Relaxed surfaces of La3SiN (Pm-3m)

Miller indices refer to the conventional cell with roughly a = 5.0 Å. A slab's termination, or an adsorbate's site, needn't be the most stable one. Unless it was free, the lattice is the bulk crystal's, which may come from another functional.

A (100) slab with La2N beyond the crystal's formula (8 La, 3 N and 2 Si atoms), relaxed in r2SCAN:
13
Lattice="5.0143 0 0 0 5.0143 0 0 0 25.6686" pbc="T T F"
La 2.507 0 7.789
La 0 2.507 7.789
N 2.507 2.507 7.877
Si 0 0 10.22
La 2.507 2.507 10.349
La 2.507 0 12.834
La 0 2.507 12.834
N 2.507 2.507 12.834
La 2.507 2.507 15.32
Si 0 0 15.449
N 2.507 2.507 17.792
La 2.507 0 17.88
La 0 2.507 17.88

A (100) slab with LaSi beyond the crystal's formula (7 La, 2 N and 3 Si atoms), relaxed in r2SCAN:
12
Lattice="5.0143 0 0 0 5.0143 0 0 0 25.6686" pbc="T T F"
La 2.507 2.507 7.828
Si 0 0 8.331
N 2.507 2.507 10.136
La 2.507 0 10.382
La 0 2.507 10.382
Si 0 0 12.834
La 2.507 2.507 12.834
La 2.507 0 15.287
La 0 2.507 15.287
N 2.507 2.507 15.532
Si 0 0 17.338
La 2.507 2.507 17.841

A (100) slab (18 La, 6 N and 6 Si atoms), relaxed in r2SCAN:
30
Lattice="5.0143 0 0 0 10.0286 0 0 0 30.6828" pbc="T T F"
La 2.507 1.977 8.048
La 2.507 8.052 8.048
Si 0 0 8.557
N 2.507 2.355 10.276
N 2.507 7.674 10.276
La 0 2.909 10.4
La 0 7.12 10.4
La 2.507 0 10.99
La 2.507 2.97 12.791
La 2.507 7.059 12.791
Si 0 0 13.019
Si 0 5.014 12.971
La 2.507 0 15.341
La 0 2.433 15.341
N 2.507 2.511 15.341
La 2.507 5.014 15.341
N 2.507 7.517 15.341
La 0 7.596 15.341
Si 0 0 17.664
Si 0 5.014 17.712
La 2.507 2.97 17.892
La 2.507 7.059 17.892
La 2.507 0 19.693
La 0 2.909 20.283
La 0 7.12 20.283
N 2.507 2.355 20.407
N 2.507 7.674 20.407
Si 0 0 22.126
La 2.507 1.977 22.635
La 2.507 8.052 22.635
